Relaxed crystal structures

Bi24NbSb7S48 (P1), relaxed in r2SCAN+rVV10:
{"group": "P1", "cell": {"a": 14.103, "b": 13.721, "c": 14.392, "alpha": 119.07, "beta": 68.53, "gamma": 120.46}, "sites": [["Bi", "1a", 0.039, 0.665, 0.664], ["Bi", "1a", 0.2023, 0.3221, 0.0915], ["Bi", "1a", 0.9933, 0.1442, 0.5866], ["Bi", "1a", 0.2918, 0.8319, 0.1319], ["Bi", "1a", 0.2279, 0.4143, 0.8556], ["Bi", "1a", 0.0137, 0.5607, 0.8926], ["Bi", "1a", 0.543, 0.6702, 0.1609], ["Bi", "1a", 0.7074, 0.3265, 0.5898], ["Bi", "1a", 0.4869, 0.1441, 0.0648], ["Bi", "1a", 0.7982, 0.8449, 0.6399], ["Bi", "1a", 0.7228, 0.4179, 0.3521], ["Bi", "1a", 0.5207, 0.5672, 0.3906], ["Bi", "1a", 0.2804, 0.6537, 0.4104], ["Bi", "1a", 0.4549, 0.3161, 0.8347], ["Bi", "1a", 0.2437, 0.1557, 0.336], ["Bi", "1a", 0.5319, 0.8357, 0.885], ["Bi", "1a", 0.4829, 0.4292, 0.6088], ["Bi", "1a", 0.2658, 0.5647, 0.6447], ["Bi", "1a", 0.7856, 0.6599, 0.9146], ["Bi", "1a", 0.9392, 0.3022, 0.3334], ["Bi", "1a", 0.7355, 0.1473, 0.8319], ["Bi", "1a", 0.0447, 0.8412, 0.4], ["Bi", "1a", 0.9727, 0.4132, 0.1012], ["Bi", "1a", 0.7676, 0.5664, 0.1446], ["Nb", "1a", 0.6144, 0.9998, 0.1752], ["Sb", "1a", 0.6619, -0.0092, 0.5476], ["Sb", "1a", 0.1262, 1.0105, 0.7396], ["Sb", "1a", 0.1545, -0.0098, 0.0519], ["Sb", "1a", 0.8481, 0.9788, 0.9531], ["Sb", "1a", 0.9172, 0.0021, 0.289], ["Sb", "1a", 0.3854, 1.003, 0.4154], ["Sb", "1a", 0.376, -0.0406, 0.7377], ["S", "1a", 0.7856, 0.1027, 0.3862], ["S", "1a", 0.5296, 0.9175, 0.3192], ["S", "1a", 0.1719, 0.7316, 0.7917], ["S", "1a", 0.0784, 0.2429, 0.9507], ["S", "1a", 0.3535, 0.912, 0.9682], ["S", "1a", 0.9178, 0.0725, 0.7584], ["S", "1a", 0.1004, 0.3919, 0.7249], ["S", "1a", 0.1403, 0.5827, 0.0255], ["S", "1a", 0.4823, 0.7953, 0.0617], ["S", "1a", 0.8001, 0.1922, 0.6508], ["S", "1a", 0.369, 0.4727, 0.9875], ["S", "1a", 0.8772, 0.5047, 0.7589], ["S", "1a", 0.2725, 0.0983, 0.8652], ["S", "1a", 0.9952, 0.884, 0.8552], ["S", "1a", 0.6751, 0.7365, 0.2885], ["S", "1a", 0.5714, 0.2571, 0.4627], ["S", "1a", 0.8665, 0.9185, 0.4623], ["S", "1a", 0.4361, 0.0583, 0.253], ["S", "1a", 0.5922, 0.3931, 0.2264], ["S", "1a", 0.6542, 0.5964, 0.5139], ["S", "1a", 0.9868, 0.8045, 0.5774], ["S", "1a", 0.3013, 0.1922, 0.138], ["S", "1a", 0.8639, 0.4713, 0.4866], ["S", "1a", 0.3792, 0.5103, 0.2549], ["S", "1a", 0.0191, 0.0953, 0.136], ["S", "1a", 0.7473, 0.8916, 0.0972], ["S", "1a", 0.4203, 0.7397, 0.5383], ["S", "1a", 0.3295, 0.2544, 0.701], ["S", "1a", 0.6152, 0.9164, 0.7006], ["S", "1a", 0.1744, 0.0729, 0.499], ["S", "1a", 0.3511, 0.3948, 0.4778], ["S", "1a", 0.394, 0.5955, 0.7758], ["S", "1a", 0.7238, 0.7921, 0.8238], ["S", "1a", 0.0615, 0.1961, 0.3961], ["S", "1a", 0.6221, 0.4813, 0.7407], ["S", "1a", 0.1255, 0.5038, 0.5075], ["S", "1a", 0.5168, 0.0834, 0.6218], ["S", "1a", 0.2344, 0.8778, 0.6168], ["S", "1a", 0.9242, 0.7321, 0.0398], ["S", "1a", 0.7948, 0.2215, 0.2092], ["S", "1a", 0.1188, 0.9257, 0.2063], ["S", "1a", 0.6592, 0.0611, 0.0115], ["S", "1a", 0.8434, 0.3903, 0.9738], ["S", "1a", 0.9012, 0.585, 0.2666], ["S", "1a", 0.2365, 0.7979, 0.3267], ["S", "1a", 0.5434, 0.1786, 0.8887], ["S", "1a", 0.1081, 0.4711, 0.2362], ["S", "1a", 0.6273, 0.5069, 0.01]]}

Bi3SbS6 (P-1), no spin, relaxed in r2SCAN+rVV10:
{"group": "P-1", "cell": {"a": 8.11, "b": 11.556, "c": 11.776, "alpha": 108.45, "beta": 91.09, "gamma": 91.2}, "sites": [["Bi", "2i", 0.1222, 0.1523, 0.0915], ["Bi", "2i", 0.122, 0.4292, 0.8406], ["Bi", "2i", 0.1297, 0.6812, 0.4711], ["Bi", "2i", 0.3538, 0.8421, 0.9104], ["Bi", "2i", 0.3671, 0.3366, 0.5333], ["Bi", "2i", 0.3731, 0.5682, 0.158], ["Sb", "2i", 0.1249, 0.0395, 0.6498], ["Sb", "2i", 0.4189, 0.9935, 0.2804], ["S", "2i", 0.1008, 0.809, 0.7511], ["S", "2i", 0.1031, 0.1154, 0.469], ["S", "2i", 0.1195, 0.4015, 0.0732], ["S", "2i", 0.124, 0.4834, 0.6228], ["S", "2i", 0.1351, 0.7397, 0.273], ["S", "2i", 0.1363, 0.9196, 0.089], ["S", "2i", 0.359, 0.9079, 0.5538], ["S", "2i", 0.3662, 0.2553, 0.72], ["S", "2i", 0.3737, 0.516, 0.3767], ["S", "2i", 0.3786, 0.6006, 0.9307], ["S", "2i", 0.3817, 0.1982, 0.2592], ["S", "2i", 0.3929, 0.0731, 0.8926]]}

Bi24PdSb7S48 (P1), relaxed in r2SCAN+rVV10:
{"group": "P1", "cell": {"a": 14.192, "b": 13.718, "c": 14.243, "alpha": 119.38, "beta": 68.56, "gamma": 119}, "sites": [["Bi", "1a", 0.039, 0.665, 0.664], ["Bi", "1a", 0.204, 0.3097, 0.0838], ["Bi", "1a", 0.9725, 0.1313, 0.5894], ["Bi", "1a", 0.2719, 0.8114, 0.1298], ["Bi", "1a", 0.2271, 0.4048, 0.8509], ["Bi", "1a", 0.01, 0.5464, 0.8859], ["Bi", "1a", 0.5358, 0.6521, 0.1595], ["Bi", "1a", 0.7095, 0.3171, 0.5822], ["Bi", "1a", 0.4652, 0.1319, 0.0843], ["Bi", "1a", 0.7776, 0.8287, 0.6398], ["Bi", "1a", 0.7282, 0.4153, 0.3521], ["Bi", "1a", 0.5168, 0.5528, 0.3869], ["Bi", "1a", 0.2845, 0.6516, 0.4086], ["Bi", "1a", 0.4567, 0.3052, 0.8298], ["Bi", "1a", 0.2311, 0.132, 0.3248], ["Bi", "1a", 0.5127, 0.8124, 0.8882], ["Bi", "1a", 0.478, 0.4074, 0.6001], ["Bi", "1a", 0.2655, 0.5474, 0.6346], ["Bi", "1a", 0.7862, 0.6553, 0.9114], ["Bi", "1a", 0.9521, 0.3117, 0.3352], ["Bi", "1a", 0.7146, 0.1442, 0.8542], ["Bi", "1a", 0.028, 0.8288, 0.3876], ["Bi", "1a", 0.9808, 0.4119, 0.1055], ["Bi", "1a", 0.7612, 0.5522, 0.1399], ["Pd", "1a", 0.5681, 0.9509, 0.1772], ["Sb", "1a", 0.6424, -0.0157, 0.5631], ["Sb", "1a", 0.0815, 0.9899, 0.6939], ["Sb", "1a", 0.1061, -0.0594, -0.0178], ["Sb", "1a", 0.8119, 0.9766, 0.9729], ["Sb", "1a", 0.9155, 0.0013, 0.2795], ["Sb", "1a", 0.3662, 0.9798, 0.4216], ["Sb", "1a", 0.3465, -0.0667, 0.735], ["S", "1a", 0.7941, 0.1158, 0.3865], ["S", "1a", 0.5099, 0.894, 0.33], ["S", "1a", 0.1676, 0.7265, 0.7947], ["S", "1a", 0.0752, 0.2426, 0.952], ["S", "1a", 0.3499, 0.9005, 0.9697], ["S", "1a", 0.9104, 0.0558, 0.7584], ["S", "1a", 0.1007, 0.3802, 0.717], ["S", "1a", 0.1441, 0.5817, 0.012], ["S", "1a", 0.4536, 0.7505, 0.0536], ["S", "1a", 0.7749, 0.1839, 0.6739], ["S", "1a", 0.3632, 0.4585, 0.9859], ["S", "1a", 0.8761, 0.5004, 0.7529], ["S", "1a", 0.2514, 0.0782, 0.8788], ["S", "1a", 0.9772, 0.8629, 0.8574], ["S", "1a", 0.6677, 0.7202, 0.2883], ["S", "1a", 0.5802, 0.2455, 0.4501], ["S", "1a", 0.8537, 0.9101, 0.4648], ["S", "1a", 0.4265, 0.0315, 0.2548], ["S", "1a", 0.5985, 0.3804, 0.223], ["S", "1a", 0.6441, 0.5859, 0.5234], ["S", "1a", 0.9662, 0.7843, 0.5825], ["S", "1a", 0.2887, 0.1757, 0.1521], ["S", "1a", 0.864, 0.4702, 0.4925], ["S", "1a", 0.3809, 0.4966, 0.2515], ["S", "1a", 0.0078, 0.0863, 0.1267], ["S", "1a", 0.719, 0.887, 0.1142], ["S", "1a", 0.4196, 0.7271, 0.5387], ["S", "1a", 0.3283, 0.2393, 0.699], ["S", "1a", 0.6038, 0.9104, 0.7093], ["S", "1a", 0.1428, 0.056, 0.5299], ["S", "1a", 0.3475, 0.3808, 0.4708], ["S", "1a", 0.3916, 0.5782, 0.7681], ["S", "1a", 0.718, 0.7843, 0.8268], ["S", "1a", 0.0568, 0.1835, 0.3942], ["S", "1a", 0.611, 0.465, 0.7414], ["S", "1a", 0.1309, 0.5017, 0.5019], ["S", "1a", 0.4995, 0.075, 0.6352], ["S", "1a", 0.227, 0.861, 0.6038], ["S", "1a", 0.9167, 0.7222, 0.0421], ["S", "1a", 0.8293, 0.2495, 0.2003], ["S", "1a", 0.1047, 0.9055, 0.2189], ["S", "1a", 0.6401, 0.03, 0.0354], ["S", "1a", 0.8495, 0.3769, 0.9671], ["S", "1a", 0.8952, 0.5887, 0.2713], ["S", "1a", 0.2192, 0.7865, 0.333], ["S", "1a", 0.5356, 0.1791, 0.9118], ["S", "1a", 0.1226, 0.4726, 0.2325], ["S", "1a", 0.6281, 0.4966, 0.0026]]}

Bi24RuSb7S48 (P1), relaxed in r2SCAN+rVV10:
{"group": "P1", "cell": {"a": 14.229, "b": 13.758, "c": 14.211, "alpha": 119.35, "beta": 68.63, "gamma": 119.28}, "sites": [["Bi", "1a", 0.039, 0.665, 0.664], ["Bi", "1a", 0.1959, 0.3121, 0.0894], ["Bi", "1a", 0.9627, 0.1354, 0.6074], ["Bi", "1a", 0.2481, 0.8172, 0.147], ["Bi", "1a", 0.2177, 0.4084, 0.8572], ["Bi", "1a", 0.0052, 0.5485, 0.8883], ["Bi", "1a", 0.5344, 0.6589, 0.1648], ["Bi", "1a", 0.7, 0.3232, 0.5908], ["Bi", "1a", 0.4423, 0.134, 0.0943], ["Bi", "1a", 0.7698, 0.8405, 0.6617], ["Bi", "1a", 0.7193, 0.4168, 0.357], ["Bi", "1a", 0.5098, 0.558, 0.3934], ["Bi", "1a", 0.2851, 0.6551, 0.4045], ["Bi", "1a", 0.4401, 0.3062, 0.8343], ["Bi", "1a", 0.2119, 0.1336, 0.3411], ["Bi", "1a", 0.4969, 0.8178, 0.8982], ["Bi", "1a", 0.4733, 0.418, 0.6048], ["Bi", "1a", 0.2597, 0.5548, 0.6387], ["Bi", "1a", 0.7687, 0.6439, 0.8996], ["Bi", "1a", 0.9425, 0.3142, 0.343], ["Bi", "1a", 0.7059, 0.1424, 0.8581], ["Bi", "1a", 0.0125, 0.8375, 0.4135], ["Bi", "1a", 0.97, 0.4108, 0.1101], ["Bi", "1a", 0.7568, 0.5527, 0.1486], ["Ru", "1a", 0.5395, 0.9449, 0.1889], ["Sb", "1a", 0.6408, -0.0094, 0.5671], ["Sb", "1a", 0.0992, 0.9869, 0.7259], ["Sb", "1a", 0.0698, -0.0786, 0.006], ["Sb", "1a", 0.7898, 0.9885, 0.9948], ["Sb", "1a", 0.8949, 0.0027, 0.2994], ["Sb", "1a", 0.3412, 0.9788, 0.4386], ["Sb", "1a", 0.3699, -0.0176, 0.7751], ["S", "1a", 0.775, 0.1175, 0.4], ["S", "1a", 0.477, 0.8824, 0.3418], ["S", "1a", 0.1592, 0.72, 0.7994], ["S", "1a", 0.0673, 0.2424, 0.9567], ["S", "1a", 0.3314, 0.9034, 0.9825], ["S", "1a", 0.8819, 0.068, 0.7841], ["S", "1a", 0.0903, 0.3873, 0.7264], ["S", "1a", 0.134, 0.586, 0.021], ["S", "1a", 0.4413, 0.7686, 0.0751], ["S", "1a", 0.7657, 0.1905, 0.6832], ["S", "1a", 0.3526, 0.4632, 0.9938], ["S", "1a", 0.8688, 0.4999, 0.7548], ["S", "1a", 0.2534, 0.1027, 0.8762], ["S", "1a", 0.9787, 0.8699, 0.8559], ["S", "1a", 0.6609, 0.7237, 0.2969], ["S", "1a", 0.5669, 0.2496, 0.4605], ["S", "1a", 0.8337, 0.9177, 0.4872], ["S", "1a", 0.405, 0.0338, 0.2709], ["S", "1a", 0.5959, 0.3871, 0.2185], ["S", "1a", 0.6421, 0.593, 0.5211], ["S", "1a", 0.9551, 0.7971, 0.6045], ["S", "1a", 0.2704, 0.1798, 0.165], ["S", "1a", 0.8557, 0.4733, 0.4945], ["S", "1a", 0.375, 0.4997, 0.2512], ["S", "1a", -0.0164, 0.0745, 0.1388], ["S", "1a", 0.6939, 0.9011, 0.1379], ["S", "1a", 0.4126, 0.7259, 0.5406], ["S", "1a", 0.3195, 0.2507, 0.6995], ["S", "1a", 0.5888, 0.9148, 0.7182], ["S", "1a", 0.131, 0.0602, 0.5345], ["S", "1a", 0.3412, 0.3814, 0.4767], ["S", "1a", 0.3816, 0.5845, 0.7782], ["S", "1a", 0.6988, 0.7913, 0.8492], ["S", "1a", 0.038, 0.186, 0.4092], ["S", "1a", 0.6079, 0.4746, 0.7461], ["S", "1a", 0.1271, 0.5045, 0.503], ["S", "1a", 0.4934, 0.0836, 0.6419], ["S", "1a", 0.2207, 0.8691, 0.6235], ["S", "1a", 0.9103, 0.741, 0.0408], ["S", "1a", 0.8198, 0.2486, 0.206], ["S", "1a", 0.086, 0.9051, 0.2299], ["S", "1a", 0.6201, 0.0336, 0.0517], ["S", "1a", 0.8373, 0.3786, 0.9757], ["S", "1a", 0.8876, 0.5849, 0.2767], ["S", "1a", 0.1939, 0.786, 0.3477], ["S", "1a", 0.5071, 0.1729, 0.9142], ["S", "1a", 0.1103, 0.4717, 0.2405], ["S", "1a", 0.6246, 0.5014, 0.0067]]}

Bi24OsSb7S48 (P1), relaxed in r2SCAN+rVV10:
{"group": "P1", "cell": {"a": 14.193, "b": 13.773, "c": 14.155, "alpha": 116.7, "beta": 69.08, "gamma": 121.23}, "sites": [["Bi", "1a", 0.039, 0.665, 0.664], ["Bi", "1a", 0.1971, 0.3173, 0.0947], ["Bi", "1a", 0.9461, 0.1339, 0.6237], ["Bi", "1a", 0.2172, 0.8088, 0.1705], ["Bi", "1a", 0.2171, 0.4117, 0.8588], ["Bi", "1a", 0.0068, 0.5503, 0.8933], ["Bi", "1a", 0.5422, 0.6604, 0.1563], ["Bi", "1a", 0.6966, 0.3234, 0.5943], ["Bi", "1a", 0.4353, 0.1318, 0.115], ["Bi", "1a", 0.7404, 0.8366, 0.6912], ["Bi", "1a", 0.7198, 0.4215, 0.36], ["Bi", "1a", 0.5106, 0.5601, 0.3941], ["Bi", "1a", 0.2919, 0.6636, 0.4062], ["Bi", "1a", 0.445, 0.3234, 0.8431], ["Bi", "1a", 0.2081, 0.1482, 0.3621], ["Bi", "1a", 0.4731, 0.8138, 0.9272], ["Bi", "1a", 0.4755, 0.4237, 0.6083], ["Bi", "1a", 0.2575, 0.5577, 0.6427], ["Bi", "1a", 0.7767, 0.6439, 0.8953], ["Bi", "1a", 0.9493, 0.3336, 0.3536], ["Bi", "1a", 0.6927, 0.1338, 0.8755], ["Bi", "1a", -0.0207, 0.8312, 0.4391], ["Bi", "1a", 0.9669, 0.4103, 0.1103], ["Bi", "1a", 0.7573, 0.5523, 0.1493], ["Os", "1a", 0.5165, 0.9492, 0.2217], ["Sb", "1a", 0.6371, 0.0164, 0.5682], ["Sb", "1a", 0.0855, 0.9871, 0.7309], ["Sb", "1a", 0.0797, -0.0691, 0.0087], ["Sb", "1a", 0.7746, 0.9892, 1.0245], ["Sb", "1a", 0.9102, -0.0032, 0.3025], ["Sb", "1a", 0.3107, 0.9842, 0.4721], ["Sb", "1a", 0.3767, 0.0065, 0.8042], ["S", "1a", 0.7446, 0.1301, 0.4437], ["S", "1a", 0.4618, 0.9107, 0.3819], ["S", "1a", 0.1679, 0.7198, 0.7926], ["S", "1a", 0.0619, 0.2467, 0.9677], ["S", "1a", 0.3173, 0.9053, 1.0019], ["S", "1a", 0.8714, 0.0603, 0.796], ["S", "1a", 0.0773, 0.3848, 0.7405], ["S", "1a", 0.1451, 0.5833, 0.0168], ["S", "1a", 0.3965, 0.7712, 0.1328], ["S", "1a", 0.7582, 0.1922, 0.7038], ["S", "1a", 0.3571, 0.4726, 0.996], ["S", "1a", 0.8683, 0.4977, 0.7592], ["S", "1a", 0.2483, 0.1066, 0.8959], ["S", "1a", 0.9797, 0.8654, 0.8625], ["S", "1a", 0.6668, 0.7225, 0.2907], ["S", "1a", 0.5572, 0.2592, 0.4712], ["S", "1a", 0.8062, 0.917, 0.5159], ["S", "1a", 0.3764, 0.0219, 0.2796], ["S", "1a", 0.5836, 0.3872, 0.2333], ["S", "1a", 0.6545, 0.5979, 0.5144], ["S", "1a", 0.9294, 0.796, 0.633], ["S", "1a", 0.2695, 0.1833, 0.1788], ["S", "1a", 0.8623, 0.4821, 0.4948], ["S", "1a", 0.3692, 0.5066, 0.2617], ["S", "1a", -0.0146, 0.0652, 0.1386], ["S", "1a", 0.6772, 0.9134, 0.1775], ["S", "1a", 0.4167, 0.7254, 0.541], ["S", "1a", 0.3147, 0.2563, 0.7112], ["S", "1a", 0.5624, 0.9083, 0.7667], ["S", "1a", 0.1102, 0.0524, 0.5485], ["S", "1a", 0.33, 0.3804, 0.4865], ["S", "1a", 0.3897, 0.5954, 0.7729], ["S", "1a", 0.6753, 0.7928, 0.8905], ["S", "1a", 0.0336, 0.1946, 0.4189], ["S", "1a", 0.6086, 0.4859, 0.7491], ["S", "1a", 0.1209, 0.5112, 0.5092], ["S", "1a", 0.4911, 0.1082, 0.6602], ["S", "1a", 0.2183, 0.8876, 0.6331], ["S", "1a", 0.912, 0.732, 0.0395], ["S", "1a", 0.813, 0.2516, 0.2223], ["S", "1a", 0.0472, 0.9145, 0.2614], ["S", "1a", 0.605, 0.033, 0.0809], ["S", "1a", 0.8279, 0.3811, 0.9881], ["S", "1a", 0.8996, 0.5888, 0.2672], ["S", "1a", 0.164, 0.7882, 0.3777], ["S", "1a", 0.5116, 0.185, 0.9302], ["S", "1a", 0.1133, 0.4755, 0.242], ["S", "1a", 0.6197, 0.5022, 0.0109]]}

Bi24PtSb7S48 (P1), relaxed in r2SCAN+rVV10:
{"group": "P1", "cell": {"a": 14.244, "b": 13.729, "c": 14.191, "alpha": 119.04, "beta": 68.57, "gamma": 119.36}, "sites": [["Bi", "1a", 0.039, 0.665, 0.664], ["Bi", "1a", 0.2053, 0.3051, 0.0815], ["Bi", "1a", 0.9643, 0.1315, 0.5972], ["Bi", "1a", 0.2632, 0.8121, 0.1375], ["Bi", "1a", 0.2261, 0.4039, 0.8515], ["Bi", "1a", 0.0103, 0.5477, 0.8905], ["Bi", "1a", 0.5349, 0.6522, 0.1611], ["Bi", "1a", 0.7109, 0.3121, 0.5768], ["Bi", "1a", 0.4599, 0.1315, 0.0907], ["Bi", "1a", 0.7628, 0.8287, 0.6523], ["Bi", "1a", 0.7275, 0.4154, 0.3532], ["Bi", "1a", 0.5149, 0.5517, 0.3861], ["Bi", "1a", 0.2865, 0.6548, 0.411], ["Bi", "1a", 0.4597, 0.31, 0.8291], ["Bi", "1a", 0.2291, 0.1445, 0.3397], ["Bi", "1a", 0.5052, 0.811, 0.8962], ["Bi", "1a", 0.4807, 0.4119, 0.606], ["Bi", "1a", 0.2613, 0.5465, 0.635], ["Bi", "1a", 0.7836, 0.6519, 0.9099], ["Bi", "1a", 0.9574, 0.3168, 0.3336], ["Bi", "1a", 0.6999, 0.1321, 0.8559], ["Bi", "1a", 0.015, 0.8285, 0.402], ["Bi", "1a", 0.9759, 0.4076, 0.1026], ["Bi", "1a", 0.7622, 0.5525, 0.1416], ["Pt", "1a", 0.5534, 0.9509, 0.1931], ["Sb", "1a", 0.6545, 0.0014, 0.5402], ["Sb", "1a", 0.0686, 0.9902, 0.7058], ["Sb", "1a", 0.1105, -0.067, -0.029], ["Sb", "1a", 0.7987, 0.9798, 0.9901], ["Sb", "1a", 0.9383, -0.0161, 0.2666], ["Sb", "1a", 0.3475, 0.9767, 0.4384], ["Sb", "1a", 0.3577, -0.0595, 0.731], ["S", "1a", 0.7626, 0.1166, 0.4196], ["S", "1a", 0.4909, 0.8889, 0.3435], ["S", "1a", 0.1702, 0.7272, 0.7925], ["S", "1a", 0.0739, 0.239, 0.9536], ["S", "1a", 0.3453, 0.9004, 0.9747], ["S", "1a", 0.9053, 0.0564, 0.7675], ["S", "1a", 0.092, 0.3809, 0.725], ["S", "1a", 0.1442, 0.5776, 0.016], ["S", "1a", 0.4293, 0.751, 0.0784], ["S", "1a", 0.7691, 0.1836, 0.6821], ["S", "1a", 0.3607, 0.4579, 0.9877], ["S", "1a", 0.8775, 0.5024, 0.7561], ["S", "1a", 0.2539, 0.0776, 0.876], ["S", "1a", 0.9786, 0.8607, 0.8523], ["S", "1a", 0.6635, 0.7195, 0.293], ["S", "1a", 0.576, 0.2501, 0.4541], ["S", "1a", 0.8402, 0.9103, 0.4783], ["S", "1a", 0.4124, 0.028, 0.2644], ["S", "1a", 0.5987, 0.3798, 0.2233], ["S", "1a", 0.6462, 0.5889, 0.5204], ["S", "1a", 0.9578, 0.7843, 0.5907], ["S", "1a", 0.2874, 0.1791, 0.1607], ["S", "1a", 0.8683, 0.4702, 0.4889], ["S", "1a", 0.3781, 0.4963, 0.2523], ["S", "1a", 0.0107, 0.0751, 0.1244], ["S", "1a", 0.7055, 0.8951, 0.1353], ["S", "1a", 0.4179, 0.7219, 0.5409], ["S", "1a", 0.3281, 0.2423, 0.6997], ["S", "1a", 0.5943, 0.9057, 0.7293], ["S", "1a", 0.1334, 0.0562, 0.5357], ["S", "1a", 0.3419, 0.3768, 0.4748], ["S", "1a", 0.3867, 0.581, 0.7698], ["S", "1a", 0.7091, 0.7868, 0.8435], ["S", "1a", 0.0493, 0.1838, 0.3997], ["S", "1a", 0.6078, 0.4729, 0.7478], ["S", "1a", 0.1285, 0.5006, 0.5011], ["S", "1a", 0.5021, 0.0865, 0.6328], ["S", "1a", 0.2335, 0.8626, 0.6013], ["S", "1a", 0.9133, 0.7273, 0.0454], ["S", "1a", 0.8255, 0.246, 0.2047], ["S", "1a", 0.0846, 0.9104, 0.2284], ["S", "1a", 0.63, 0.0298, 0.0523], ["S", "1a", 0.8469, 0.3809, 0.9718], ["S", "1a", 0.8988, 0.5863, 0.2689], ["S", "1a", 0.2022, 0.7847, 0.3432], ["S", "1a", 0.5271, 0.1757, 0.9144], ["S", "1a", 0.1169, 0.4649, 0.2359], ["S", "1a", 0.6265, 0.4965, 0.0058]]}

Bi24ZrSb7S48 (P1), relaxed in r2SCAN+rVV10:
{"group": "P1", "cell": {"a": 14.208, "b": 13.72, "c": 14.189, "alpha": 120.03, "beta": 68.68, "gamma": 119.92}, "sites": [["Bi", "1a", 0.039, 0.665, 0.664], ["Bi", "1a", 0.2173, 0.3315, 0.0895], ["Bi", "1a", 0.9737, 0.1558, 0.5962], ["Bi", "1a", 0.2929, 0.8506, 0.1567], ["Bi", "1a", 0.2342, 0.4226, 0.8579], ["Bi", "1a", 0.0324, 0.584, 0.9003], ["Bi", "1a", 0.5457, 0.6867, 0.1704], ["Bi", "1a", 0.7125, 0.3094, 0.5817], ["Bi", "1a", 0.4812, 0.1513, 0.1033], ["Bi", "1a", 0.7757, 0.8421, 0.6469], ["Bi", "1a", 0.7368, 0.426, 0.3603], ["Bi", "1a", 0.5209, 0.5728, 0.3968], ["Bi", "1a", 0.2881, 0.669, 0.4161], ["Bi", "1a", 0.4675, 0.3326, 0.8395], ["Bi", "1a", 0.2193, 0.153, 0.3539], ["Bi", "1a", 0.5348, 0.8518, 0.9152], ["Bi", "1a", 0.4784, 0.4239, 0.608], ["Bi", "1a", 0.2773, 0.5859, 0.6546], ["Bi", "1a", 0.7883, 0.668, 0.9106], ["Bi", "1a", 0.9601, 0.3087, 0.3366], ["Bi", "1a", 0.731, 0.1532, 0.8411], ["Bi", "1a", 0.0256, 0.8415, 0.3972], ["Bi", "1a", 0.9829, 0.4202, 0.1015], ["Bi", "1a", 0.7718, 0.5709, 0.1457], ["Zr", "1a", 0.6192, 1.0472, 0.2447], ["Sb", "1a", 0.6137, -0.0397, 0.4935], ["Sb", "1a", 0.0882, 0.9858, 0.7118], ["Sb", "1a", 0.1718, 0.0095, 0.0391], ["Sb", "1a", 0.857, 1.0008, 0.9459], ["Sb", "1a", 0.874, -0.0512, 0.2251], ["Sb", "1a", 0.3228, 1.0001, 0.4802], ["Sb", "1a", 0.4186, 0.0095, 0.7916], ["S", "1a", 0.7507, 0.0992, 0.381], ["S", "1a", 0.4978, 0.8985, 0.3586], ["S", "1a", 0.1747, 0.7511, 0.7983], ["S", "1a", 0.0852, 0.254, 0.9548], ["S", "1a", 0.3552, 0.9285, 0.9769], ["S", "1a", 0.9041, 0.0659, 0.7845], ["S", "1a", 0.107, 0.4187, 0.7334], ["S", "1a", 0.1503, 0.591, 0.036], ["S", "1a", 0.4886, 0.829, 0.1106], ["S", "1a", 0.7942, 0.1913, 0.6599], ["S", "1a", 0.3711, 0.4875, 0.9953], ["S", "1a", 0.8886, 0.5166, 0.7673], ["S", "1a", 0.275, 0.1102, 0.8969], ["S", "1a", 0.9914, 0.893, 0.8579], ["S", "1a", 0.678, 0.7515, 0.3022], ["S", "1a", 0.5867, 0.2362, 0.4399], ["S", "1a", 0.8586, 0.9225, 0.4798], ["S", "1a", 0.4248, 0.0753, 0.2768], ["S", "1a", 0.6071, 0.4047, 0.2289], ["S", "1a", 0.6512, 0.5935, 0.5247], ["S", "1a", 0.9627, 0.793, 0.5852], ["S", "1a", 0.2929, 0.2031, 0.171], ["S", "1a", 0.8715, 0.4714, 0.4944], ["S", "1a", 0.3865, 0.5202, 0.2591], ["S", "1a", 0.0208, 0.1016, 0.1365], ["S", "1a", 0.7339, 0.8987, 0.122], ["S", "1a", 0.4301, 0.7546, 0.5444], ["S", "1a", 0.3326, 0.2554, 0.7076], ["S", "1a", 0.6004, 0.9236, 0.7365], ["S", "1a", 0.1612, 0.0652, 0.5267], ["S", "1a", 0.3521, 0.409, 0.4824], ["S", "1a", 0.4102, 0.5938, 0.7763], ["S", "1a", 0.7164, 0.8013, 0.8443], ["S", "1a", 0.0402, 0.1932, 0.418], ["S", "1a", 0.6242, 0.4758, 0.735], ["S", "1a", 0.1411, 0.5152, 0.5127], ["S", "1a", 0.5147, 0.1044, 0.6432], ["S", "1a", 0.235, 0.8929, 0.6146], ["S", "1a", 0.9184, 0.76, 0.0558], ["S", "1a", 0.8147, 0.2326, 0.2134], ["S", "1a", 0.1143, 0.9229, 0.2225], ["S", "1a", 0.6546, 0.0769, 0.0483], ["S", "1a", 0.8588, 0.4096, 0.9751], ["S", "1a", 0.9016, 0.5921, 0.274], ["S", "1a", 0.2223, 0.8004, 0.3384], ["S", "1a", 0.5483, 0.2031, 0.9154], ["S", "1a", 0.1089, 0.4721, 0.2477], ["S", "1a", 0.6355, 0.5204, 0.0104]]}
